Relaxed structures from a DFT study of an O vacancy near the interface of Si4O5N2 on Si(001)

They can include metastable forms and reference structures, such as a clean host or a free molecule. Learned potentials proposed many of the starting structures, and made any amorphous part.

A periodic cell (H6N22O53Si154, charge +1, net moment 1 μB), relaxed in r2SCAN:
235
Lattice="11.5491 0 0 0 11.5491 0 -0.5436 -0.5228 28.8671" pbc="T T T"
O 10.909 7.286 0.176
Si 8.998 3.765 0.304
O 3.287 11.331 0.332
O 0.376 11.362 0.319
Si 10.277 11.424 0.491
O 5.103 6.022 0.599
Si 4.558 7.546 0.639
Si 4.933 11.264 0.612
Si 2.163 3.578 0.668
Si 5.18 3.3 0.828
Si 9.454 7.447 1
Si 2.256 7.601 0.999
Si 1.829 11.365 1.122
Si 9.493 1.817 1.75
O 5.534 8.074 1.836
Si 1.775 5.542 2.029
Si 9.531 9.578 1.961
Si 5.465 1.465 2.132
Si 5.422 5.246 2.05
Si 9.284 5.426 2.074
Si 1.813 1.842 2.244
Si 5.515 9.664 2.285
Si 1.795 9.423 2.377
Si 7.559 1.717 3.249
Si 11.319 5.52 3.336
Si 11.301 1.868 3.367
Si 7.369 5.589 3.381
Si 7.597 9.65 3.385
Si 3.609 5.566 3.517
Si 11.311 9.457 3.504
Si 3.674 1.722 3.626
Si 3.663 9.566 3.734
Si 7.468 3.646 4.718
Si 7.48 7.596 4.68
Si 7.559 -0.068 4.81
Si 11.338 3.704 4.828
Si 11.308 7.465 4.759
Si 11.327 11.455 4.762
Si 3.67 3.684 4.916
Si 3.672 7.513 4.877
Si 3.62 11.443 5.051
Si 9.386 3.697 6.144
Si 9.381 7.527 6.114
Si 1.632 -0.111 6.234
Si 9.45 -0.106 6.183
Si 1.706 3.68 6.213
Si 5.621 3.668 6.205
Si 1.687 7.519 6.152
Si 5.623 7.548 6.167
Si 5.637 11.423 6.215
Si 5.624 5.622 7.54
Si 9.397 5.625 7.522
Si 1.675 9.465 7.506
Si 5.599 9.474 7.537
Si 9.423 9.472 7.491
Si 1.695 1.781 7.598
Si 5.603 1.765 7.585
Si 9.431 1.794 7.558
Si 1.716 5.622 7.558
Si 3.621 9.487 8.844
Si 3.653 1.751 8.905
Si 7.515 1.757 8.932
Si 11.339 1.777 8.947
Si 3.672 5.63 8.897
Si 7.513 5.629 8.932
Si 11.329 5.63 8.909
Si 7.518 9.485 8.894
Si 11.332 9.482 8.887
Si 3.662 3.676 10.245
Si 3.638 7.592 10.235
Si -0.193 -0.165 10.296
Si 3.638 -0.175 10.262
Si 7.507 -0.164 10.304
Si -0.193 3.695 10.279
Si 7.503 3.681 10.26
Si -0.191 7.582 10.256
Si 7.513 7.578 10.264
Si 5.546 -0.166 11.645
Si 9.418 3.642 11.604
Si 1.751 3.657 11.624
Si 5.578 3.684 11.613
Si 1.729 7.558 11.641
Si 9.445 7.604 11.615
Si 5.563 7.657 11.593
Si 1.745 -0.176 11.672
Si 9.438 -0.16 11.667
Si 9.465 5.612 12.828
Si 5.518 5.693 12.833
Si 1.741 5.587 12.949
Si 1.732 1.751 13.044
Si 5.548 1.756 12.999
Si 9.429 1.756 13.039
Si 1.789 9.459 13.068
Si 5.6 9.519 13.095
Si 9.434 9.491 13.061
Si 7.499 5.772 14.033
Si -0.229 5.435 14.239
Si 3.679 5.671 14.302
Si -0.198 1.703 14.43
Si 7.467 1.72 14.37
Si 3.66 1.808 14.425
Si -0.168 9.417 14.392
Si 3.7 9.456 14.518
Si 7.542 9.62 14.504
Si 7.316 3.854 15.275
Si -0.136 7.359 15.519
Si 7.518 7.544 15.582
Si 3.603 3.802 15.736
Si -0.194 -0.24 15.802
Si 3.726 -0.104 15.806
Si -0.272 3.608 15.822
Si 3.725 7.47 15.866
Si 7.613 -0.02 16.047
Si 9.057 3.852 16.744
Si 5.616 4.439 16.797
Si 9.477 7.075 16.775
Si 5.772 6.794 16.948
Si 1.673 6.872 16.922
Si 1.739 0.17 17.019
H 1.718 1.669 17.023
Si 1.695 4.363 17.061
Si 5.572 -0.048 17.306
N 9.279 5.419 17.408
Si 9.676 -0.047 17.482
O 8.296 2.747 17.767
O 1.356 7.833 18.221
O 5.354 10.099 18.194
O 6.039 3.943 18.338
N 5.646 1.333 18.425
N 9.764 7.623 18.411
O 10.234 1.105 18.54
O 1.974 3.698 18.542
O 6.282 6.965 18.502
O 9.465 10.221 18.455
Si 6.898 2.587 18.605
Si 9.693 5.996 18.948
Si 1.84 -0.064 19.357
Si 9.382 8.925 19.423
O 11.124 5.432 19.459
O 3.408 8.652 19.545
Si 4.42 9.926 19.541
N 3.556 -0.115 19.606
Si 1.8 8.361 19.679
Si 4.536 1.308 19.792
N 1.042 1.475 19.946
Si 7.131 7.051 19.887
Si 10.865 1.309 20.044
Si 1.918 3.028 20.026
N 7.794 8.653 20.014
N 1.18 9.979 20.039
O 7.404 2.306 20.106
N 8.479 5.913 20.125
N 3.481 2.514 20.565
O 1.349 7.091 20.672
O 7.555 -0.315 20.806
Si 0.439 5.69 20.818
O 10.371 9.013 20.76
O 5.404 9.693 20.801
O 10.611 -0.019 20.925
O 10.145 2.491 20.897
H 6.133 6.823 20.933
O 1.32 4.283 20.967
Si 7.006 9.733 21.066
Si 7.048 1.173 21.237
Si -0.096 10.177 21.18
N 5.366 1.148 21.343
Si 9.009 5.636 21.734
N 10.746 5.858 22.036
H 2.895 0.52 22.09
Si 3.878 1.607 22.072
O 8.619 4.146 22.226
Si 9.254 2.665 22.266
O 8.001 1.64 22.457
O 8.091 6.683 22.563
O 7.292 9.258 22.602
O 0.576 10.335 22.659
Si 7.215 7.804 23.316
O 5.631 7.397 23.379
O 3.952 2.049 23.642
O 10.182 2.457 23.564
Si 10.958 6.143 23.729
H 1.223 4.672 23.767
O 10.806 7.727 24.09
Si 1.036 10.868 24.149
N 0.848 5.425 24.33
O 2.54 -0.078 24.385
H 7.068 4.384 24.375
O 3.218 8.053 24.357
O 9.637 5.528 24.468
O 0.067 0.532 24.574
Si 4.706 7.497 24.703
Si 3.598 1.047 24.915
Si 10.529 1.661 24.923
N 7.827 7.758 24.918
N 0.886 9.474 25.128
N 7.119 4.954 25.208
Si 8.383 6.103 25.323
Si 10.91 8.754 25.347
O 4.944 0.311 25.436
O 4.614 6.027 25.428
O 9.789 9.914 25.42
O 9.249 0.936 25.609
Si 2.186 8.471 25.559
N 5.373 8.637 25.81
O -0.424 2.747 25.956
Si 1.325 5.514 25.989
Si 7.054 8.858 26.018
N 7.277 10.58 26.015
O 3.055 1.968 26.131
Si 5.75 5.146 26.214
O 1.78 7.049 26.231
Si 8.912 11.026 26.227
O 2.476 4.464 26.443
Si 5.95 -0.051 26.671
O 10.887 7.934 26.741
O 2.946 9.352 26.674
N 5.144 3.675 26.868
N 8.862 6.202 26.949
Si 3.437 3.287 27.027
N -0.047 5.233 27.018
Si 4.454 9.11 27.166
Si -0.512 3.597 27.324
O 6.526 1.303 27.365
Si 10.453 6.529 27.432
O 6.312 6.018 27.481
O 7.429 8.419 27.546
O 9.229 11.003 27.822
N 5.089 10.555 27.878
Si 6.219 2.789 28.019
O 9.57 3.479 27.992
Si 7.627 6.846 27.952
O 4.401 7.897 28.22
O 0.506 2.892 28.364
H 1.184 7.323 28.516
N 3.158 2.964 28.727

A periodic cell (H6N22O53Si154, charge +2), relaxed in r2SCAN:
235
Lattice="11.5491 0 0 0 11.5491 0 -0.5436 -0.5228 28.8671" pbc="T T T"
O 10.92 7.29 0.189
Si 9.006 3.772 0.307
O 0.385 11.367 0.344
O 3.299 11.338 0.356
Si 10.285 11.431 0.499
O 5.115 6.024 0.615
Si 4.574 7.55 0.648
Si 4.947 11.272 0.618
Si 2.175 3.58 0.671
Si 5.191 3.303 0.833
Si 9.464 7.45 1.005
Si 2.269 7.604 1.004
Si 1.84 11.369 1.136
Si 9.501 1.827 1.764
O 5.547 8.079 1.849
Si 1.786 5.546 2.043
Si 9.537 9.58 1.974
Si 5.479 1.472 2.147
Si 5.434 5.249 2.063
Si 9.295 5.43 2.086
Si 1.821 1.851 2.263
Si 5.526 9.667 2.302
Si 1.804 9.419 2.393
Si 7.571 1.722 3.263
Si 11.328 5.523 3.344
Si 11.309 1.875 3.378
Si 7.381 5.593 3.393
Si 7.607 9.656 3.401
Si 3.618 5.566 3.528
Si 11.318 9.466 3.513
Si 3.686 1.725 3.636
Si 3.67 9.569 3.747
Si 7.479 3.653 4.733
Si 7.492 7.6 4.692
Si 7.571 -0.062 4.826
Si 11.347 3.711 4.843
Si 11.322 7.47 4.77
Si 11.339 11.46 4.779
Si 3.68 3.687 4.931
Si 3.685 7.513 4.891
Si 3.632 11.444 5.067
Si 9.392 7.534 6.122
Si 1.643 -0.105 6.248
Si 9.46 -0.1 6.197
Si 1.716 3.684 6.224
Si 5.631 3.673 6.217
Si 9.396 3.703 6.157
Si 1.699 7.525 6.163
Si 5.635 7.553 6.179
Si 5.649 11.429 6.229
Si 9.41 5.631 7.531
Si 1.692 9.469 7.52
Si 5.611 9.479 7.549
Si 9.437 9.477 7.502
Si 1.707 1.786 7.612
Si 5.613 1.772 7.599
Si 9.443 1.8 7.571
Si 1.729 5.627 7.569
Si 5.633 5.627 7.551
Si 3.664 1.756 8.919
Si 7.527 1.762 8.942
Si 3.683 5.636 8.907
Si 7.525 5.635 8.94
Si 11.34 5.637 8.918
Si 3.636 9.492 8.857
Si 7.53 9.491 8.904
Si 11.343 9.488 8.897
Si 11.349 1.782 8.958
Si 3.652 7.596 10.245
Si -0.178 -0.16 10.304
Si 3.651 -0.169 10.275
Si 7.52 -0.158 10.312
Si -0.179 3.702 10.287
Si 3.672 3.683 10.254
Si 7.515 3.689 10.267
Si -0.176 7.587 10.264
Si 7.526 7.583 10.271
Si 9.431 3.648 11.61
Si 1.762 3.664 11.635
Si 5.59 3.69 11.622
Si 9.457 7.611 11.621
Si 5.577 7.662 11.603
Si 1.756 -0.17 11.684
Si 5.56 -0.16 11.656
Si 9.451 -0.155 11.673
Si 1.741 7.566 11.652
Si 9.48 5.617 12.832
Si 5.529 5.698 12.84
Si 5.561 1.764 13.007
Si 9.444 1.76 13.043
Si 1.755 5.595 12.955
Si 1.746 1.757 13.051
Si 1.804 9.464 13.078
Si 5.613 9.524 13.103
Si 9.448 9.497 13.066
Si 7.514 5.777 14.043
Si -0.216 5.441 14.249
Si 3.691 5.678 14.314
Si -0.186 1.708 14.44
Si 7.483 1.724 14.38
Si 3.672 1.813 14.435
Si -0.157 9.423 14.402
Si 3.714 9.463 14.528
Si 7.556 9.626 14.513
Si 7.327 3.859 15.28
Si -0.12 7.364 15.526
Si 7.532 7.55 15.588
Si 3.616 3.807 15.743
Si -0.178 -0.234 15.81
Si 3.739 -0.098 15.816
Si -0.254 3.615 15.826
Si 3.74 7.479 15.876
Si 7.627 -0.015 16.055
Si 9.069 3.856 16.755
Si 5.63 4.445 16.807
Si 9.491 7.079 16.788
Si 1.687 6.88 16.936
Si 1.752 0.176 17.033
H 1.726 1.675 17.025
Si 5.787 6.802 16.96
Si 1.711 4.369 17.075
Si 5.584 -0.041 17.32
N 9.294 5.422 17.415
Si 9.692 -0.042 17.497
O 8.309 2.751 17.771
O 1.367 7.842 18.229
O 5.367 10.104 18.2
O 6.056 3.949 18.344
N 5.659 1.34 18.432
N 9.776 7.628 18.418
O 10.248 1.112 18.548
O 1.99 3.699 18.55
O 6.3 6.97 18.509
O 9.478 10.223 18.46
Si 6.911 2.591 18.616
Si 9.706 6 18.961
Si 1.854 -0.059 19.373
Si 9.395 8.93 19.434
O 11.139 5.437 19.465
O 3.422 8.657 19.547
Si 4.434 9.93 19.549
N 3.571 -0.11 19.612
Si 1.814 8.367 19.69
Si 4.55 1.313 19.804
Si 7.144 7.056 19.9
N 1.056 1.48 19.955
Si 1.933 3.032 20.038
N 7.807 8.658 20.023
N 1.194 9.984 20.05
Si 10.879 1.314 20.057
O 7.421 2.308 20.113
N 8.491 5.917 20.134
N 3.495 2.519 20.575
O 1.363 7.095 20.678
O 7.569 -0.31 20.813
Si 0.452 5.695 20.827
O 10.386 9.017 20.767
O 5.418 9.697 20.807
O 10.623 -0.016 20.931
O 10.159 2.497 20.906
H 6.142 6.828 20.941
O 1.333 4.288 20.974
Si 7.02 9.739 21.077
Si 7.064 1.177 21.247
Si -0.084 10.181 21.191
N 5.381 1.154 21.351
Si 9.022 5.64 21.745
N 10.759 5.863 22.045
H 2.912 0.525 22.099
Si 3.894 1.613 22.084
O 8.631 4.151 22.235
Si 9.267 2.671 22.277
O 8.016 1.644 22.466
O 8.103 6.689 22.571
O 7.304 9.263 22.612
O 0.586 10.339 22.67
Si 7.227 7.809 23.325
O 5.644 7.402 23.389
O 10.197 2.463 23.573
O 3.968 2.053 23.654
Si 10.971 6.147 23.738
H 1.238 4.677 23.779
O 10.818 7.73 24.103
Si 1.048 10.872 24.16
N 0.86 5.429 24.341
O 2.552 -0.075 24.395
H 7.079 4.388 24.384
O 3.229 8.059 24.37
O 9.649 5.531 24.477
O 0.078 0.535 24.587
Si 4.717 7.502 24.712
Si 3.61 1.049 24.924
Si 10.541 1.666 24.931
N 7.839 7.762 24.928
N 0.898 9.479 25.14
N 7.131 4.957 25.219
Si 8.396 6.106 25.331
O 4.954 0.312 25.449
O 4.625 6.033 25.44
Si 10.922 8.759 25.358
O 9.802 9.918 25.434
O 9.26 0.943 25.619
Si 2.197 8.476 25.571
N 5.386 8.642 25.821
O -0.412 2.75 25.967
Si 1.337 5.521 25.998
Si 7.067 8.862 26.027
N 7.29 10.584 26.029
O 3.066 1.97 26.142
Si 5.762 5.152 26.222
O 1.792 7.054 26.246
Si 8.925 11.033 26.233
O 2.486 4.469 26.457
Si 5.963 -0.047 26.678
O 2.957 9.355 26.689
O 10.898 7.94 26.755
N 5.155 3.679 26.878
Si 3.447 3.29 27.03
N -0.035 5.238 27.031
N 8.873 6.204 26.959
Si 4.466 9.114 27.174
Si -0.501 3.602 27.33
O 6.539 1.306 27.378
Si 10.464 6.534 27.441
O 6.321 6.019 27.495
O 7.44 8.423 27.557
O 9.242 11.014 27.833
N 5.101 10.56 27.89
Si 6.229 2.793 28.021
O 9.583 3.483 28.006
Si 7.636 6.849 27.957
O 4.416 7.904 28.235
O 0.514 2.896 28.377
H 1.192 7.329 28.524
N 3.169 2.966 28.738

A periodic cell (H6N22O53Si154), relaxed in HSE06:
235
Lattice="11.5491 0 0 0 11.5491 0 -0.5436 -0.5228 28.8671" pbc="T T T"
O 10.921 7.281 0.184
Si 9.011 3.762 0.334
O 3.291 11.329 0.342
O 0.38 11.37 0.339
Si 10.287 11.426 0.524
O 5.117 6.037 0.624
Si 4.932 11.263 0.634
Si 2.178 3.59 0.687
Si 4.564 7.555 0.675
Si 5.185 3.317 0.851
Si 9.471 7.449 1.013
Si 2.265 7.603 1.038
Si 1.837 11.37 1.141
Si 9.503 1.818 1.772
O 5.541 8.083 1.865
Si 1.789 5.543 2.05
Si 9.551 9.58 1.98
Si 5.465 1.472 2.14
Si 5.428 5.26 2.074
Si 9.293 5.43 2.091
Si 1.829 1.847 2.247
Si 5.522 9.675 2.302
Si 1.805 9.439 2.394
Si 7.562 1.722 3.261
Si 11.316 1.876 3.382
Si 11.33 5.524 3.356
Si 7.378 5.597 3.401
Si 7.609 9.653 3.396
Si 3.619 5.58 3.542
Si 11.326 9.457 3.529
Si 3.682 1.734 3.643
Si 3.676 9.577 3.752
Si 7.478 3.649 4.73
Si 7.491 7.604 4.695
Si 7.569 -0.062 4.819
Si 11.338 -0.085 4.769
Si 11.351 3.707 4.84
Si 11.315 7.468 4.775
Si 3.684 3.693 4.928
Si 3.681 7.528 4.892
Si 3.627 -0.091 5.062
Si 9.392 7.53 6.13
Si 1.642 -0.104 6.244
Si 9.463 -0.1 6.191
Si 1.719 3.688 6.227
Si 5.632 3.676 6.22
Si 9.396 3.702 6.156
Si 1.697 7.524 6.168
Si 5.633 7.555 6.182
Si 5.647 11.43 6.224
Si 9.405 5.63 7.536
Si 1.68 9.473 7.514
Si 5.609 9.483 7.548
Si 9.433 9.48 7.501
Si 1.704 1.787 7.607
Si 5.616 1.77 7.595
Si 9.441 1.798 7.568
Si 1.727 5.629 7.572
Si 5.638 5.63 7.553
Si 3.664 1.757 8.913
Si 7.527 1.762 8.943
Si 3.683 5.636 8.908
Si 7.523 5.634 8.948
Si 11.34 5.634 8.922
Si 3.629 9.494 8.851
Si 7.53 9.493 8.905
Si 11.343 9.489 8.898
Si 11.35 1.784 8.957
Si 3.648 7.601 10.244
Si -0.184 -0.159 10.308
Si 3.647 -0.169 10.27
Si 7.518 -0.158 10.317
Si -0.184 3.7 10.291
Si 3.675 3.681 10.254
Si 7.515 3.686 10.273
Si -0.184 7.591 10.266
Si 7.525 7.587 10.276
Si 9.43 3.649 11.615
Si 1.764 3.664 11.63
Si 5.59 3.687 11.621
Si 1.739 7.565 11.648
Si 9.456 7.612 11.625
Si 5.573 7.666 11.599
Si 1.756 -0.169 11.681
Si 5.555 -0.16 11.653
Si 9.449 -0.152 11.681
Si 9.478 5.619 12.837
Si 5.532 5.699 12.835
Si 5.559 1.76 13.008
Si 1.752 5.593 12.957
Si 1.742 1.76 13.051
Si 9.439 1.765 13.051
Si 1.797 9.465 13.076
Si 5.61 9.525 13.105
Si 9.444 9.498 13.074
Si 7.509 5.779 14.03
Si -0.216 5.445 14.244
Si 3.694 5.675 14.3
Si -0.187 1.715 14.434
Si 7.477 1.727 14.376
Si 3.672 1.815 14.428
Si -0.157 9.424 14.399
Si 3.71 9.458 14.522
Si 7.551 9.626 14.513
Si 7.331 3.865 15.277
Si -0.125 7.365 15.529
Si 7.532 7.544 15.583
Si 3.614 3.811 15.737
Si -0.186 -0.228 15.805
Si 3.732 -0.097 15.807
Si -0.264 3.621 15.826
Si 3.743 7.468 15.865
Si 7.619 -0.011 16.054
Si 9.067 3.864 16.745
Si 5.626 4.446 16.791
Si 9.486 7.076 16.776
Si 5.79 6.796 16.949
Si 1.694 6.873 16.916
Si 1.748 0.193 17.014
H 1.729 1.692 17.011
Si 1.707 4.37 17.056
Si 5.574 -0.035 17.307
N 9.293 5.426 17.422
Si 9.682 -0.037 17.479
O 8.298 2.754 17.76
O 1.395 7.828 18.225
O 5.357 10.119 18.203
O 6.041 3.945 18.333
N 5.647 1.346 18.424
N 9.763 7.635 18.411
O 10.241 1.107 18.548
O 1.981 3.713 18.543
O 6.303 6.974 18.504
O 9.473 10.23 18.451
Si 6.902 2.594 18.596
Si 9.702 6.013 18.955
Si 1.85 -0.048 19.35
Si 9.393 8.941 19.421
O 11.13 5.457 19.476
Si 4.429 9.947 19.548
N 3.563 -0.098 19.61
O 3.425 8.671 19.562
Si 1.82 8.371 19.679
Si 4.542 1.325 19.789
N 1.051 1.49 19.943
Si 7.149 7.069 19.888
Si 10.877 1.313 20.045
Si 1.925 3.043 20.023
N 7.808 8.672 20.021
N 1.198 9.989 20.034
O 7.411 2.306 20.095
N 8.495 5.936 20.139
N 3.484 2.525 20.569
O 1.365 7.107 20.678
O 7.562 -0.303 20.836
Si 0.452 5.71 20.825
O 10.39 9.029 20.75
O 5.415 9.714 20.804
O 10.637 -0.014 20.925
O 10.157 2.481 20.913
H 6.148 6.847 20.934
O 1.33 4.301 20.966
Si 7.014 9.743 21.076
Si 7.051 1.189 21.234
Si -0.073 10.184 21.177
N 5.371 1.168 21.335
Si 9.026 5.654 21.745
N 10.763 5.883 22.048
H 2.908 0.524 22.09
Si 3.885 1.615 22.07
O 8.654 4.158 22.225
Si 9.263 2.669 22.276
O 7.992 1.669 22.456
O 8.093 6.687 22.574
O 7.29 9.255 22.607
O 0.594 10.344 22.66
Si 7.215 7.806 23.325
O 5.635 7.401 23.393
O 3.97 2.048 23.64
O 10.172 2.441 23.583
Si 10.967 6.156 23.743
H 1.248 4.703 23.764
O 10.815 7.736 24.114
Si 1.046 10.874 24.154
N 0.851 5.43 24.343
O 2.541 -0.054 24.388
H 7.09 4.383 24.396
O 3.233 8.045 24.373
O 9.64 5.543 24.466
O 0.067 0.527 24.583
Si 4.721 7.496 24.725
Si 3.613 1.058 24.922
Si 10.528 1.652 24.943
N 7.825 7.765 24.926
N 0.904 9.476 25.13
N 7.137 4.961 25.222
Si 8.394 6.116 25.331
O 4.948 0.308 25.447
O 4.642 6.027 25.442
Si 10.928 8.758 25.372
O 9.8 9.906 25.465
O 9.257 0.92 25.63
Si 2.2 8.468 25.57
N 5.379 8.636 25.832
O -0.435 2.738 25.977
Si 1.335 5.513 26
Si 7.057 8.861 26.035
N 7.281 10.581 26.039
O 3.084 1.989 26.131
Si 5.775 5.149 26.235
O 1.791 7.048 26.237
Si 8.917 11.019 26.265
O 2.492 4.47 26.444
Si 5.947 -0.051 26.691
O 2.957 9.346 26.681
O 10.921 7.932 26.758
N 5.165 3.684 26.89
N 8.884 6.22 26.949
Si 3.456 3.3 27.044
N -0.038 5.229 27.022
Si 4.46 9.109 27.191
Si -0.504 3.594 27.345
O 6.513 1.306 27.383
Si 10.473 6.53 27.445
O 6.341 6.019 27.496
O 7.441 8.418 27.555
N 5.09 10.555 27.894
O 9.228 11.004 27.855
Si 6.229 2.792 28.048
O 9.587 3.489 28.026
Si 7.652 6.851 27.963
O 4.399 7.903 28.248
O 0.527 2.905 28.375
H 1.205 7.305 28.547
N 3.171 2.982 28.737
